Relaxed surfaces of Nb4N3Os2 (R3m)

Miller indices refer to the conventional cell with roughly a = 2.9 Å, c = 45.0 Å. A slab's termination, or an adsorbate's site, needn't be the most stable one. Unless it was free, the lattice is the bulk crystal's, which may come from another functional.

A (10-11) slab (12 N, 16 Nb and 8 Os atoms), relaxed in r2SCAN with the first 18 atoms held:
36
Lattice="2.8989 0 0 -1.4495 15.353 0 0 0 23.7329" pbc="T T F"
Os 0 6.693 9.897
N 0 2.962 10.101
N 0 0.095 10.257
N 1.449 12.578 10.414
Os 1.449 8.811 10.619
Nb 1.449 4.475 10.856
Nb 1.449 1.587 11.014
Nb 0 14.047 11.172
Nb 0 11.16 11.329
Os 1.449 6.83 12.404
N 1.449 3.099 12.607
N 1.449 0.232 12.764
N 0 12.715 12.92
Os 0 8.948 13.126
Nb 0 4.612 13.363
Nb 0 1.724 13.52
Nb 1.449 14.184 13.678
Nb 1.449 11.297 13.836
N 1.449 2.872 7.725
Os 1.449 6.686 7.742
N 1.449 -0.001 7.875
N 0 12.483 8.034
Nb 0 4.279 8.259
Nb 0 1.454 8.41
Os 0 8.77 8.423
Nb 1.449 13.964 8.564
Nb 1.449 11.153 8.716
Os 0 6.902 14.772
N 0 3.263 15.195
N 0 0.366 15.322
Os 1.449 9.081 15.34
N 1.449 12.834 15.489
Nb 1.449 4.908 15.812
Nb 1.449 1.88 16.041
Nb 0 14.279 16.208
Nb 0 11.265 16.292

A (10-11) slab (12 N, 16 Nb and 8 Os atoms), relaxed in r2SCAN with the first 18 atoms held:
36
Lattice="2.8989 0 0 -1.4495 15.353 0 0 0 23.7329" pbc="T T F"
N 1.449 2.872 6.475
Os 1.449 6.686 6.492
N 1.449 -0.001 6.625
N 0 12.483 6.784
Nb 0 4.279 7.009
Nb 0 1.454 7.16
Os 0 8.77 7.173
Nb 1.449 13.964 7.314
Nb 1.449 11.153 7.466
Os 0 6.693 8.647
N 0 2.962 8.851
N 0 0.095 9.007
N 1.449 12.578 9.164
Os 1.449 8.811 9.369
Nb 1.449 4.475 9.606
Nb 1.449 1.587 9.764
Nb 0 14.047 9.922
Nb 0 11.16 10.079
Os 1.449 6.799 11.202
N 1.449 3.068 11.391
N 1.449 0.233 11.56
N 0 12.741 11.702
Os 0 9.044 11.79
Nb 0 4.557 12.151
Nb 0 1.708 12.343
Nb 1.449 14.196 12.491
Nb 1.449 11.339 12.634
Os 0 6.946 13.497
N 0 3.257 14
N 0 0.371 14.143
Os 1.449 9.091 14.055
N 1.449 12.846 14.294
Nb 1.449 4.942 14.57
Nb 1.449 1.89 14.857
Nb 0 14.285 15.023
Nb 0 11.267 15.083

A (10-11) slab (12 N, 16 Nb and 8 Os atoms), relaxed in r2SCAN with the first 18 atoms held:
36
Lattice="2.8989 0 0 -1.4495 15.353 0 0 0 23.7329" pbc="T T F"
Nb 0 11.265 6.191
Nb 0 14.279 6.275
Nb 1.449 1.88 6.442
Nb 1.449 4.908 6.671
N 1.449 12.834 6.994
Os 1.449 9.081 7.143
N 0 0.366 7.16
N 0 3.263 7.287
Os 0 6.902 7.711
Nb 1.449 11.297 8.647
Nb 1.449 14.184 8.804
Nb 0 1.724 8.962
Nb 0 4.612 9.12
Os 0 8.948 9.357
N 0 12.715 9.562
N 1.449 0.232 9.719
N 1.449 3.099 9.876
Os 1.449 6.83 10.079
Nb 0 11.186 11.26
Nb 0 14.072 11.382
Nb 1.449 1.604 11.529
Nb 1.449 4.482 11.673
Os 1.449 8.896 11.734
N 1.449 12.625 12.181
N 0 0.125 12.3
Os 0 6.691 12.433
N 0 2.976 12.457
Os 0 8.812 13.939
Nb 1.449 11.194 13.855
Nb 1.449 14.006 13.998
Nb 0 1.501 14.141
Nb 0 4.326 14.241
N 0 12.517 14.545
Os 1.449 6.758 14.612
N 1.449 0.042 14.679
N 1.449 2.93 14.813

A (10-11) slab with F added as an adsorbate (1 F, 36 N, 48 Nb and 24 Os atoms), relaxed in r2SCAN with the first 54 atoms held:
109
Lattice="8.6968 0 0 -1.4495 15.353 0 0 0 23.7329" pbc="T T F"
N 1.449 2.872 6.475
N 4.348 2.872 6.475
N 7.247 2.872 6.475
Os 1.449 6.686 6.492
Os 4.348 6.686 6.492
Os 7.247 6.686 6.492
N 1.449 -0.001 6.625
N 4.348 -0.001 6.625
N 7.247 -0.001 6.625
N 0 12.483 6.784
N 2.899 12.483 6.784
N 5.798 12.483 6.784
Nb 0 4.279 7.009
Nb 2.899 4.279 7.009
Nb 5.798 4.279 7.009
Nb 0 1.454 7.16
Nb 2.899 1.454 7.16
Nb 5.798 1.454 7.16
Os 0 8.77 7.173
Os 2.899 8.77 7.173
Os 5.798 8.77 7.173
Nb 1.449 13.964 7.314
Nb 4.348 13.964 7.314
Nb 7.247 13.964 7.314
Nb 1.449 11.153 7.466
Nb 4.348 11.153 7.466
Nb 7.247 11.153 7.466
Os 0 6.693 8.647
Os 2.899 6.693 8.647
Os 5.798 6.693 8.647
N 0 2.962 8.851
N 2.899 2.962 8.851
N 5.798 2.962 8.851
N 0 0.095 9.007
N 2.899 0.095 9.007
N 5.798 0.095 9.007
N 1.449 12.578 9.164
N 4.348 12.578 9.164
N 7.247 12.578 9.164
Os 1.449 8.811 9.369
Os 4.348 8.811 9.369
Os 7.247 8.811 9.369
Nb 1.449 4.475 9.606
Nb 4.348 4.475 9.606
Nb 7.247 4.475 9.606
Nb 1.449 1.587 9.764
Nb 4.348 1.587 9.764
Nb 7.247 1.587 9.764
Nb 0 14.047 9.922
Nb 2.899 14.047 9.922
Nb 5.798 14.047 9.922
Nb 0 11.16 10.079
Nb 2.899 11.16 10.079
Nb 5.798 11.16 10.079
Os 1.449 6.827 11.203
Os 4.351 6.78 11.197
Os 7.242 6.782 11.198
N 1.449 3.064 11.387
N 4.347 3.071 11.391
N 7.248 3.069 11.39
N 1.449 0.231 11.561
N 4.349 0.231 11.56
N 7.247 0.231 11.56
N -0.004 12.737 11.709
N 2.903 12.737 11.709
N 5.798 12.753 11.707
Os 5.795 8.986 11.829
Os -0.179 9.084 11.753
Os 3.072 9.082 11.752
Nb 0.002 4.558 12.143
Nb 2.896 4.561 12.145
Nb 5.798 4.554 12.171
Nb -0.002 1.709 12.34
Nb 2.9 1.711 12.339
Nb 5.799 1.709 12.341
Nb 1.45 14.201 12.496
Nb 4.35 14.195 12.494
Nb 7.246 14.195 12.497
Nb 4.356 11.342 12.623
Nb 7.24 11.343 12.622
Nb 1.45 11.323 12.679
Os 5.796 6.924 13.504
Os -0.011 6.961 13.473
Os 2.908 6.964 13.473
Os 1.446 9.082 13.937
N 0.001 3.254 13.976
N 2.899 3.255 13.984
N 5.8 3.258 14.017
N -0.006 0.374 14.136
N 2.903 0.392 14.132
N 5.799 0.369 14.125
Os 4.31 9.103 14.085
Os 7.283 9.101 14.086
N 4.339 12.815 14.31
N 7.256 12.813 14.311
N 1.45 12.883 14.326
Nb 4.263 4.981 14.537
Nb 7.328 4.972 14.546
Nb 1.437 4.881 14.639
Nb 1.445 1.904 14.851
Nb 4.359 1.888 14.856
Nb 7.242 1.887 14.857
Nb -0.007 14.323 15
Nb 2.91 14.33 15.009
Nb 5.794 14.282 15.04
Nb -0.092 11.254 15.115
Nb 2.99 11.256 15.115
Nb 5.796 11.296 15.166
F 1.449 11.221 16.561

A (10-11) slab with F added as an adsorbate (1 F, 36 N, 48 Nb and 24 Os atoms), relaxed in r2SCAN with the first 54 atoms held:
109
Lattice="8.6968 0 0 -1.4495 15.353 0 0 0 23.7329" pbc="T T F"
N 1.449 2.872 6.475
N 4.348 2.872 6.475
N 7.247 2.872 6.475
Os 1.449 6.686 6.492
Os 4.348 6.686 6.492
Os 7.247 6.686 6.492
N 1.449 -0.001 6.625
N 4.348 -0.001 6.625
N 7.247 -0.001 6.625
N 0 12.483 6.784
N 2.899 12.483 6.784
N 5.798 12.483 6.784
Nb 0 4.279 7.009
Nb 2.899 4.279 7.009
Nb 5.798 4.279 7.009
Nb 0 1.454 7.16
Nb 2.899 1.454 7.16
Nb 5.798 1.454 7.16
Os 0 8.77 7.173
Os 2.899 8.77 7.173
Os 5.798 8.77 7.173
Nb 1.449 13.964 7.314
Nb 4.348 13.964 7.314
Nb 7.247 13.964 7.314
Nb 1.449 11.153 7.466
Nb 4.348 11.153 7.466
Nb 7.247 11.153 7.466
Os 0 6.693 8.647
Os 2.899 6.693 8.647
Os 5.798 6.693 8.647
N 0 2.962 8.851
N 2.899 2.962 8.851
N 5.798 2.962 8.851
N 0 0.095 9.007
N 2.899 0.095 9.007
N 5.798 0.095 9.007
N 1.449 12.578 9.164
N 4.348 12.578 9.164
N 7.247 12.578 9.164
Os 1.449 8.811 9.369
Os 4.348 8.811 9.369
Os 7.247 8.811 9.369
Nb 1.449 4.475 9.606
Nb 4.348 4.475 9.606
Nb 7.247 4.475 9.606
Nb 1.449 1.587 9.764
Nb 4.348 1.587 9.764
Nb 7.247 1.587 9.764
Nb 0 14.047 9.922
Nb 2.899 14.047 9.922
Nb 5.798 14.047 9.922
Nb 0 11.16 10.079
Nb 2.899 11.16 10.079
Nb 5.798 11.16 10.079
Os 1.447 6.847 11.211
Os 4.342 6.773 11.189
Os 7.254 6.773 11.188
N 1.449 3.064 11.39
N 4.346 3.07 11.391
N 7.25 3.069 11.391
N 1.45 0.227 11.558
N 4.348 0.227 11.558
N 7.247 0.229 11.558
N -0.015 12.741 11.704
N 2.912 12.74 11.704
N 5.798 12.76 11.712
Os 5.798 8.983 11.801
Os -0.184 9.076 11.757
Os 3.082 9.075 11.758
Nb 0.003 4.56 12.145
Nb 2.895 4.562 12.145
Nb 5.798 4.547 12.17
Nb 0 1.709 12.339
Nb 2.899 1.708 12.334
Nb 5.797 1.707 12.341
Nb 1.449 14.192 12.494
Nb 4.347 14.197 12.496
Nb 7.248 14.198 12.499
Nb 1.449 11.315 12.607
Nb 4.356 11.333 12.642
Nb 7.239 11.333 12.642
Os 5.797 6.898 13.474
Os -0.005 6.967 13.482
Os 2.904 6.968 13.482
N 0.002 3.254 13.978
N 2.899 3.254 13.973
N 5.797 3.254 14.025
Os 1.448 9.136 13.992
N 0.001 0.38 14.133
N 2.903 0.377 14.113
N 5.793 0.374 14.122
Os 4.367 9.068 14.069
Os 7.231 9.067 14.069
N 1.449 12.824 14.38
N 4.349 12.826 14.363
N 7.245 12.825 14.367
Nb 4.256 4.976 14.536
Nb 7.341 4.974 14.54
Nb 1.445 4.878 14.656
Nb 7.243 1.883 14.849
Nb 1.458 1.902 14.85
Nb 4.345 1.88 14.857
Nb -0.105 11.192 14.977
Nb 2.997 11.195 14.976
Nb 0.012 14.319 15.009
Nb 2.89 14.326 15.018
Nb 5.793 14.301 15.006
Nb 5.794 11.308 15.414
F 5.785 10.931 17.261

A (10-11) slab (36 N, 48 Nb and 24 Os atoms), relaxed in r2SCAN with the first 54 atoms held:
108
Lattice="8.6968 0 0 -1.4495 15.353 0 0 0 23.7329" pbc="T T F"
N 1.449 2.872 6.475
N 4.348 2.872 6.475
N 7.247 2.872 6.475
Os 1.449 6.686 6.492
Os 4.348 6.686 6.492
Os 7.247 6.686 6.492
N 1.449 -0.001 6.625
N 4.348 -0.001 6.625
N 7.247 -0.001 6.625
N 0 12.483 6.784
N 2.899 12.483 6.784
N 5.798 12.483 6.784
Nb 0 4.279 7.009
Nb 2.899 4.279 7.009
Nb 5.798 4.279 7.009
Nb 0 1.454 7.16
Nb 2.899 1.454 7.16
Nb 5.798 1.454 7.16
Os 0 8.77 7.173
Os 2.899 8.77 7.173
Os 5.798 8.77 7.173
Nb 1.449 13.964 7.314
Nb 4.348 13.964 7.314
Nb 7.247 13.964 7.314
Nb 1.449 11.153 7.466
Nb 4.348 11.153 7.466
Nb 7.247 11.153 7.466
Os 0 6.693 8.647
Os 2.899 6.693 8.647
Os 5.798 6.693 8.647
N 0 2.962 8.851
N 2.899 2.962 8.851
N 5.798 2.962 8.851
N 0 0.095 9.007
N 2.899 0.095 9.007
N 5.798 0.095 9.007
N 1.449 12.578 9.164
N 4.348 12.578 9.164
N 7.247 12.578 9.164
Os 1.449 8.811 9.369
Os 4.348 8.811 9.369
Os 7.247 8.811 9.369
Nb 1.449 4.475 9.606
Nb 4.348 4.475 9.606
Nb 7.247 4.475 9.606
Nb 1.449 1.587 9.764
Nb 4.348 1.587 9.764
Nb 7.247 1.587 9.764
Nb 0 14.047 9.922
Nb 2.899 14.047 9.922
Nb 5.798 14.047 9.922
Nb 0 11.16 10.079
Nb 2.899 11.16 10.079
Nb 5.798 11.16 10.079
Os 1.449 6.84 11.211
Os 4.348 6.781 11.194
Os 7.245 6.78 11.193
N 1.449 3.064 11.39
N 4.346 3.069 11.391
N 7.249 3.07 11.39
N 1.45 0.231 11.561
N 4.348 0.231 11.56
N 7.247 0.236 11.56
N -0.007 12.739 11.702
N 2.905 12.738 11.702
N 5.798 12.757 11.702
Os 5.797 8.992 11.815
Os -0.174 9.077 11.758
Os 3.071 9.08 11.76
Nb 0.003 4.563 12.145
Nb 2.895 4.563 12.146
Nb 5.797 4.551 12.169
Nb -0.001 1.711 12.343
Nb 2.899 1.708 12.341
Nb 5.798 1.709 12.345
Nb 1.449 14.192 12.495
Nb 4.348 14.2 12.492
Nb 7.247 14.2 12.494
Nb 1.449 11.318 12.634
Nb 4.357 11.347 12.633
Nb 7.237 11.347 12.632
Os 5.797 6.911 13.491
Os 0.002 6.967 13.483
Os 2.898 6.968 13.484
N 0.001 3.255 13.974
N 2.898 3.253 13.974
N 5.798 3.258 14.022
Os 1.448 9.132 14.001
N 2.903 0.375 14.139
N 5.795 0.37 14.137
Os 4.34 9.078 14.073
Os 7.257 9.077 14.072
N -0.001 0.376 14.151
N 1.449 12.83 14.34
N 4.351 12.856 14.287
N 7.244 12.855 14.284
Nb 4.256 4.977 14.538
Nb 7.336 4.979 14.539
Nb 1.449 4.872 14.653
Nb 1.451 1.905 14.853
Nb 4.351 1.885 14.857
Nb 7.243 1.892 14.856
Nb -0.118 11.233 15.023
Nb 3.007 11.235 15.018
Nb -0.005 14.293 15.014
Nb 2.907 14.301 15.019
Nb 5.794 14.286 15.039
Nb 5.793 11.316 15.186
